Relaxed structures from a DFT study of interstitial Fe at the 90° Shockley partial in Si (Fd-3m)

They can include metastable forms and reference structures, such as a clean host or a free molecule. Learned potentials proposed many of the starting structures, and made any amorphous part.

The defect in the dipole's cell (FeSi576, net moment 2 μB), relaxed in r2SCAN:
577
Lattice="18.8433 -18.9121 -0.0004 21.0148 18.9121 -0.0003 0 0 15.3992" pbc="T T T"
Si 16.461 -12.985 0.043
Si 23.083 -12.992 0.044
Si 18.675 -12.2 0.037
Si 25.256 -12.159 0.038
Si 11.931 -9.849 0.029
Si 7.474 -6.657 0.049
Si 9.704 -5.788 0.045
Si 31.771 -2.839 0.047
Si 30.75 3.371 0.045
Si 30.725 5.79 0.034
Si 32.954 6.664 0.042
Si 26.255 9.056 0.002
Si 28.495 9.856 0.03
Si 15.166 12.176 0.029
Si 21.753 12.212 0.035
Si 17.34 13.006 0.035
Si 23.968 12.998 0.046
Si 21.009 -16.152 0.097
Si 16.562 -15.344 0.082
Si 9.695 -3.372 0.066
Si 5.067 -2.749 0.105
Si 35.366 2.766 0.09
Si 8.648 2.897 0.128
Si 4.342 3.567 0.099
Si 17.24 15.359 0.084
Si 23.87 15.358 0.087
Si 19.419 16.164 0.09
Si 37.964 -0.388 0.173
Si 2.485 0.403 0.185
Si 35.714 0.412 0.218
Si 31.484 -0.513 0.261
Si 4.741 -0.393 0.256
Si 9.091 0.619 0.531
Si 11.36 0.629 1.425
Si 15.741 -0.396 1.694
Si 24.646 0.408 1.725
Si 26.411 -3.605 1.822
Si 13.146 -3.473 1.824
Si 19.893 -3.542 1.834
Si 15.446 -2.741 1.821
Si 22.127 -2.738 1.829
Si 29.01 -0.592 1.814
Si 22.392 -0.387 1.772
Si 18.002 0.396 1.76
Si 18.284 2.745 1.819
Si 24.967 2.751 1.834
Si 11.776 2.911 1.785
Si 27.271 3.479 1.836
Si 13.991 3.596 1.804
Si 20.52 3.55 1.834
Si 14.054 5.935 1.845
Si 15.293 -9.838 1.927
Si 21.942 -9.849 1.92
Si 28.518 -9.798 1.87
Si 17.525 -9.055 1.917
Si 24.136 -9.045 1.912
Si 30.739 -6.796 1.88
Si 17.556 -6.692 1.877
Si 24.15 -6.704 1.875
Si 32.902 -5.95 1.946
Si 13.083 -5.854 1.878
Si 19.788 -5.901 1.871
Si 26.352 -5.937 1.86
Si 28.609 -2.898 1.864
Si 20.63 5.91 1.87
Si 27.339 5.86 1.885
Si 16.258 6.706 1.866
Si 22.863 6.7 1.881
Si 9.686 6.798 1.862
Si 16.28 9.051 1.904
Si 22.898 9.063 1.918
Si 11.904 9.801 1.869
Si 25.13 9.846 1.931
Si 18.476 9.856 1.914
Si 17.697 -16.142 2.015
Si 19.894 -15.35 2.014
Si 13.093 -13.017 1.974
Si 19.786 -12.995 1.969
Si 15.319 -12.209 1.962
Si 21.983 -12.202 1.963
Si 10.814 -9.027 1.955
Si 10.826 -6.622 1.958
Si 6.318 -5.888 1.979
Si 32.814 -3.61 1.997
Si 6.245 -3.515 2.017
Si 34.963 -2.747 2.003
Si 8.466 -2.649 2.027
Si 31.957 2.668 2.009
Si 5.44 2.767 2.035
Si 34.182 3.524 2.005
Si 7.568 3.66 2.04
Si 7.508 5.991 1.969
Si 29.599 6.623 1.95
Si 29.61 9.029 1.954
Si 18.439 12.211 1.954
Si 25.106 12.217 1.965
Si 20.638 13.004 1.964
Si 20.533 15.36 2.007
Si 22.731 16.151 2.019
Si 1.416 -0.4 2.104
Si 34.599 -0.399 2.143
Si 39.024 0.411 2.096
Si 5.809 0.421 2.205
Si 32.289 0.316 2.274
Si 8.088 -0.312 2.389
Si 12.374 -0.304 3.42
Si 14.668 0.406 3.595
Si 27.876 0.371 3.599
Si 25.403 -2.754 3.742
Si 12.023 -2.646 3.741
Si 19.073 -0.399 3.695
Si 25.642 -0.401 3.663
Si 21.326 0.409 3.706
Si 14.997 2.749 3.721
Si 17.219 3.54 3.747
Si 10.774 3.759 3.735
Si 18.635 -9.844 3.847
Si 25.222 -9.829 3.841
Si 20.849 -9.052 3.84
Si 27.418 -9.055 3.798
Si 14.167 -9.049 3.847
Si 14.195 -6.668 3.808
Si 20.876 -6.694 3.802
Si 27.416 -6.737 3.784
Si 29.638 -6.074 3.793
Si 16.449 -5.902 3.797
Si 23.088 -5.892 3.796
Si 29.654 -3.776 3.76
Si 16.548 -3.539 3.753
Si 23.184 -3.537 3.761
Si 18.808 -2.751 3.755
Si 28.369 2.691 3.779
Si 21.605 2.76 3.757
Si 23.866 3.549 3.765
Si 17.324 5.897 3.785
Si 23.97 5.911 3.803
Si 10.78 6.064 3.775
Si 12.999 6.739 3.775
Si 19.538 6.7 3.798
Si 26.226 6.674 3.816
Si 13.002 9.059 3.797
Si 19.57 9.059 3.834
Si 15.193 9.848 3.827
Si 21.786 9.851 3.847
Si 21.01 -16.153 3.946
Si 16.555 -15.349 3.931
Si 16.455 -12.99 3.892
Si 23.083 -12.994 3.894
Si 18.67 -12.204 3.887
Si 25.255 -12.162 3.888
Si 11.928 -9.851 3.879
Si 7.475 -6.658 3.898
Si 9.705 -5.789 3.894
Si 9.695 -3.372 3.916
Si 35.358 2.758 3.94
Si 30.721 3.377 3.907
Si 4.342 3.566 3.949
Si 30.714 5.794 3.891
Si 32.947 6.662 3.894
Si 26.255 9.055 3.851
Si 28.495 9.854 3.879
Si 15.159 12.186 3.866
Si 21.753 12.211 3.883
Si 17.336 13.008 3.88
Si 23.969 12.997 3.895
Si 17.226 15.36 3.921
Si 23.872 15.357 3.935
Si 19.408 16.162 3.932
Si 31.76 -2.871 3.953
Si 5.068 -2.749 3.954
Si 37.933 -0.393 4.014
Si 2.488 0.402 4.033
Si 8.649 2.897 3.978
Si 4.744 -0.393 4.105
Si 35.668 0.399 4.06
Si 31.26 -0.597 4.275
Si 9.094 0.619 4.38
Si 29.031 -0.613 5.335
Si 11.361 0.629 5.274
Si 15.742 -0.395 5.546
Si 22.377 -0.386 5.641
Si 18.003 0.396 5.615
Si 24.621 0.411 5.611
Si 11.777 2.911 5.635
Si 28.519 -9.8 5.72
Si 30.738 -6.797 5.724
Si 17.555 -6.693 5.728
Si 24.159 -6.696 5.724
Si 13.083 -5.854 5.728
Si 19.786 -5.902 5.723
Si 26.364 -5.928 5.705
Si 26.424 -3.59 5.671
Si 13.146 -3.473 5.674
Si 19.891 -3.543 5.687
Si 28.639 -2.906 5.651
Si 15.446 -2.741 5.672
Si 22.125 -2.738 5.685
Si 18.284 2.745 5.67
Si 24.959 2.755 5.691
Si 27.258 3.501 5.712
Si 13.991 3.596 5.654
Si 20.52 3.55 5.686
Si 14.054 5.934 5.695
Si 20.63 5.91 5.72
Si 27.332 5.875 5.748
Si 16.258 6.708 5.712
Si 22.864 6.7 5.733
Si 9.686 6.797 5.713
Si 16.279 9.053 5.746
Si 11.904 9.802 5.723
Si 13.09 -13.018 5.823
Si 19.787 -12.994 5.817
Si 15.317 -12.21 5.811
Si 21.984 -12.2 5.812
Si 15.292 -9.839 5.777
Si 21.945 -9.846 5.769
Si 17.524 -9.056 5.767
Si 10.813 -9.025 5.805
Si 24.14 -9.04 5.761
Si 10.826 -6.62 5.808
Si 32.911 -5.973 5.801
Si 6.318 -5.888 5.828
Si 7.508 5.991 5.819
Si 29.595 6.63 5.807
Si 29.609 9.034 5.806
Si 22.898 9.063 5.768
Si 25.13 9.845 5.781
Si 18.476 9.856 5.762
Si 18.438 12.211 5.799
Si 25.107 12.216 5.814
Si 20.637 13.003 5.811
Si 20.53 15.359 5.85
Si 17.697 -16.143 5.861
Si 19.894 -15.35 5.862
Si 32.852 -3.639 5.862
Si 6.246 -3.516 5.865
Si 34.984 -2.757 5.864
Si 8.466 -2.65 5.876
Si 1.412 -0.401 5.945
Si 39.017 0.408 5.93
Si 31.953 2.656 5.859
Si 5.441 2.767 5.884
Si 34.178 3.521 5.853
Si 7.569 3.66 5.89
Si 22.729 16.15 5.864
Si 34.6 -0.412 6.009
Si 5.813 0.421 6.052
Si 8.091 -0.312 6.238
Si 32.303 0.306 6.154
Si 12.373 -0.304 7.27
Si 28.044 0.309 7.345
Si 14.666 0.406 7.445
Si 25.747 -0.397 7.483
Si 27.421 -9.05 7.647
Si 27.422 -6.73 7.632
Si 29.64 -6.051 7.632
Si 16.449 -5.902 7.647
Si 23.096 -5.887 7.645
Si 29.644 -3.746 7.605
Si 16.546 -3.539 7.604
Si 23.2 -3.531 7.61
Si 18.805 -2.75 7.607
Si 25.423 -2.741 7.591
Si 12.023 -2.646 7.59
Si 19.072 -0.398 7.554
Si 21.323 0.411 7.572
Si 28.397 2.656 7.613
Si 14.997 2.75 7.572
Si 21.603 2.762 7.612
Si 17.219 3.542 7.597
Si 23.865 3.551 7.623
Si 10.774 3.758 7.586
Si 17.323 5.899 7.634
Si 10.78 6.063 7.626
Si 12.999 6.738 7.626
Si 19.538 6.7 7.648
Si 13.003 9.056 7.648
Si 16.458 -12.988 7.741
Si 23.085 -12.992 7.743
Si 18.673 -12.201 7.736
Si 25.257 -12.158 7.737
Si 11.929 -9.848 7.729
Si 18.638 -9.841 7.696
Si 25.225 -9.825 7.69
Si 14.168 -9.047 7.697
Si 20.853 -9.048 7.689
Si 7.474 -6.655 7.749
Si 14.195 -6.667 7.658
Si 20.882 -6.69 7.651
Si 9.704 -5.787 7.745
Si 30.719 5.798 7.741
Si 23.968 5.913 7.657
Si 26.222 6.681 7.676
Si 32.95 6.665 7.743
Si 19.57 9.059 7.683
Si 26.253 9.06 7.707
Si 15.199 9.835 7.678
Si 21.786 9.851 7.696
Si 28.493 9.859 7.731
Si 15.17 12.168 7.716
Si 21.753 12.211 7.731
Si 17.343 13.002 7.73
Si 23.97 12.995 7.744
Si 21.012 -16.152 7.793
Si 16.559 -15.347 7.778
Si 9.694 -3.372 7.766
Si 31.774 -2.885 7.803
Si 5.067 -2.75 7.802
Si 35.362 2.76 7.786
Si 8.648 2.896 7.828
Si 30.731 3.382 7.754
Si 4.343 3.568 7.797
Si 17.247 15.354 7.776
Si 23.87 15.355 7.783
Si 19.423 16.161 7.784
Si 4.746 -0.393 7.949
Si 37.952 -0.392 7.858
Si 2.493 0.403 7.872
Si 35.694 0.403 7.9
Si 31.325 -0.605 8.179
Si 9.091 0.618 8.231
Si 11.359 0.629 9.125
Si 29.082 -0.613 9.2
Si 15.738 -0.395 9.397
Si 24.697 0.402 9.443
Si 26.438 -3.581 9.523
Si 13.145 -3.473 9.524
Si 19.896 -3.539 9.533
Si 28.656 -2.897 9.518
Si 15.445 -2.741 9.522
Si 22.131 -2.733 9.528
Si 22.425 -0.385 9.481
Si 17.997 0.398 9.467
Si 18.282 2.747 9.521
Si 24.978 2.75 9.538
Si 11.776 2.91 9.485
Si 13.99 3.596 9.505
Si 20.519 3.552 9.539
Si 14.053 5.934 9.546
Si 15.296 -9.835 9.626
Si 21.948 -9.842 9.619
Si 28.52 -9.797 9.569
Si 17.527 -9.052 9.616
Si 24.144 -9.035 9.61
Si 30.737 -6.784 9.565
Si 17.558 -6.689 9.577
Si 24.164 -6.691 9.573
Si 32.921 -5.989 9.647
Si 13.083 -5.853 9.578
Si 19.791 -5.898 9.571
Si 26.37 -5.92 9.552
Si 27.28 3.477 9.55
Si 20.629 5.911 9.572
Si 27.341 5.859 9.592
Si 16.259 6.704 9.564
Si 22.862 6.701 9.585
Si 9.686 6.799 9.562
Si 16.281 9.048 9.599
Si 22.897 9.064 9.619
Si 11.903 9.811 9.568
Si 25.129 9.845 9.636
Si 18.478 9.854 9.613
Si 18.443 12.207 9.65
Si 17.704 -16.139 9.708
Si 19.899 -15.346 9.71
Si 13.098 -13.01 9.672
Si 19.791 -12.991 9.666
Si 15.324 -12.205 9.66
Si 21.987 -12.196 9.661
Si 10.814 -9.024 9.655
Si 10.826 -6.62 9.658
Si 6.317 -5.887 9.68
Si 32.872 -3.661 9.7
Si 6.243 -3.515 9.716
Si 34.998 -2.76 9.709
Si 8.464 -2.65 9.726
Si 31.971 2.668 9.705
Si 5.44 2.768 9.733
Si 34.191 3.531 9.701
Si 7.568 3.66 9.739
Si 7.508 5.992 9.668
Si 29.598 6.632 9.655
Si 29.61 9.036 9.655
Si 25.105 12.217 9.667
Si 20.641 13.002 9.662
Si 20.538 15.357 9.702
Si 22.735 16.151 9.714
Si 1.429 -0.399 9.788
Si 39.046 0.414 9.767
Si 34.656 -0.408 9.852
Si 5.807 0.421 9.903
Si 32.386 0.33 10.001
Si 8.086 -0.312 10.089
Si 12.37 -0.304 11.121
Si 28.097 0.304 11.248
Si 14.662 0.406 11.295
Si 25.415 -2.736 11.433
Si 12.021 -2.646 11.441
Si 19.082 -0.398 11.394
Si 25.781 -0.398 11.351
Si 21.34 0.408 11.405
Si 14.996 2.749 11.422
Si 17.217 3.542 11.448
Si 10.773 3.758 11.435
Si 18.641 -9.838 11.546
Si 25.227 -9.822 11.54
Si 14.171 -9.044 11.546
Si 20.855 -9.046 11.538
Si 27.423 -9.044 11.496
Si 14.197 -6.665 11.507
Si 20.884 -6.688 11.5
Si 27.427 -6.723 11.48
Si 29.646 -6.039 11.48
Si 16.451 -5.9 11.496
Si 23.097 -5.884 11.493
Si 29.675 -3.732 11.468
Si 16.549 -3.537 11.453
Si 23.195 -3.527 11.454
Si 18.81 -2.749 11.454
Si 28.413 2.657 11.47
Si 21.61 2.759 11.459
Si 23.874 3.545 11.467
Si 17.322 5.899 11.487
Si 23.972 5.908 11.505
Si 10.78 6.063 11.475
Si 12.998 6.742 11.475
Si 19.537 6.702 11.5
Si 26.23 6.664 11.525
Si 13.001 9.063 11.495
Si 19.57 9.06 11.535
Si 15.2 9.833 11.53
Si 21.785 9.852 11.548
Si 21.01 -16.151 11.645
Si 16.569 -15.34 11.627
Si 16.465 -12.982 11.59
Si 23.085 -12.991 11.593
Si 18.678 -12.197 11.585
Si 25.257 -12.157 11.587
Si 11.932 -9.845 11.578
Si 7.473 -6.657 11.599
Si 9.704 -5.788 11.595
Si 9.693 -3.372 11.616
Si 31.814 -2.891 11.633
Si 35.377 2.767 11.633
Si 30.742 3.392 11.597
Si 4.343 3.569 11.648
Si 30.725 5.804 11.587
Si 32.956 6.671 11.592
Si 26.257 9.049 11.556
Si 28.494 9.856 11.581
Si 15.173 12.165 11.569
Si 21.753 12.212 11.584
Si 17.346 13 11.58
Si 23.968 12.999 11.596
Si 17.248 15.351 11.628
Si 23.871 15.359 11.636
Si 19.426 16.161 11.633
Si 5.067 -2.749 11.654
Si 37.997 -0.389 11.695
Si 2.486 0.403 11.729
Si 35.766 0.416 11.725
Si 8.647 2.897 11.677
Si 4.741 -0.392 11.803
Si 31.435 -0.6 11.977
Si 9.089 0.619 12.081
Si 29.256 -0.636 13.045
Si 11.357 0.629 12.975
Si 15.741 -0.396 13.243
Si 28.615 -2.893 13.347
Si 22.416 -0.388 13.324
Si 18.002 0.396 13.309
Si 24.681 0.401 13.285
Si 11.775 2.91 13.335
Si 28.519 -9.796 13.418
Si 30.741 -6.782 13.409
Si 17.559 -6.687 13.426
Si 24.16 -6.695 13.422
Si 13.083 -5.854 13.428
Si 19.791 -5.898 13.42
Si 26.364 -5.92 13.398
Si 26.41 -3.582 13.365
Si 13.146 -3.473 13.373
Si 19.898 -3.539 13.384
Si 15.446 -2.741 13.371
Si 22.134 -2.736 13.379
Si 18.284 2.746 13.369
Si 24.979 2.745 13.388
Si 27.287 3.455 13.41
Si 13.989 3.597 13.354
Si 20.52 3.551 13.384
Si 27.345 5.844 13.448
Si 14.053 5.935 13.394
Si 20.63 5.91 13.42
Si 16.258 6.707 13.416
Si 22.863 6.7 13.431
Si 9.686 6.799 13.412
Si 11.903 9.811 13.42
Si 13.109 -12.999 13.521
Si 19.789 -12.992 13.517
Si 15.332 -12.197 13.51
Si 21.986 -12.198 13.512
Si 15.3 -9.829 13.476
Si 21.946 -9.844 13.469
Si 10.814 -9.026 13.505
Si 17.53 -9.049 13.466
Si 24.141 -9.038 13.46
Si 10.826 -6.621 13.508
Si 32.925 -5.986 13.5
Si 6.317 -5.887 13.529
Si 32.863 -3.659 13.549
Si 31.996 2.69 13.535
Si 34.207 3.549 13.548
Si 7.508 5.992 13.518
Si 29.599 6.626 13.504
Si 29.61 9.031 13.505
Si 16.28 9.051 13.454
Si 22.897 9.063 13.468
Si 25.13 9.846 13.481
Si 18.477 9.856 13.465
Si 18.44 12.21 13.504
Si 25.106 12.217 13.515
Si 20.638 13.005 13.514
Si 17.7 -16.139 13.563
Si 19.897 -15.348 13.562
Si 6.244 -3.515 13.567
Si 34.997 -2.759 13.56
Si 8.465 -2.649 13.577
Si 1.419 -0.398 13.65
Si 39.03 0.413 13.637
Si 5.439 2.768 13.584
Si 7.568 3.661 13.59
Si 20.534 15.36 13.557
Si 22.732 16.153 13.568
Si 34.747 -0.398 13.665
Si 5.806 0.421 13.754
Si 32.532 0.378 13.757
Si 8.086 -0.312 13.939
Si 12.373 -0.304 14.969
Si 28.05 0.262 15.119
Si 14.666 0.406 15.143
Si 19.075 -0.399 15.24
Si 25.747 -0.399 15.196
Si 21.329 0.409 15.247
Si 27.419 -9.052 15.346
Si 27.404 -6.731 15.332
Si 29.636 -6.091 15.341
Si 16.45 -5.901 15.346
Si 23.094 -5.889 15.344
Si 29.622 -3.797 15.322
Si 16.548 -3.539 15.302
Si 23.196 -3.533 15.309
Si 18.808 -2.75 15.303
Si 25.415 -2.741 15.292
Si 12.023 -2.646 15.29
Fe 29.518 -1.504 15.267
Si 28.427 2.615 15.33
Si 14.997 2.749 15.271
Si 21.606 2.76 15.305
Si 17.219 3.541 15.296
Si 23.869 3.548 15.312
Si 10.773 3.759 15.285
Si 17.323 5.898 15.336
Si 10.78 6.064 15.324
Si 12.999 6.739 15.323
Si 19.538 6.701 15.348
Si 13.003 9.059 15.344
Si 18.639 -9.84 15.396
Si 25.222 -9.826 15.39
Si 14.169 -9.047 15.397
Si 20.852 -9.049 15.389
Si 14.196 -6.667 15.357
Si 20.881 -6.69 15.35
Si 23.971 5.91 15.352
Si 26.226 6.674 15.366
Si 19.57 9.059 15.385
Si 15.197 9.841 15.384
Si 21.785 9.851 15.397
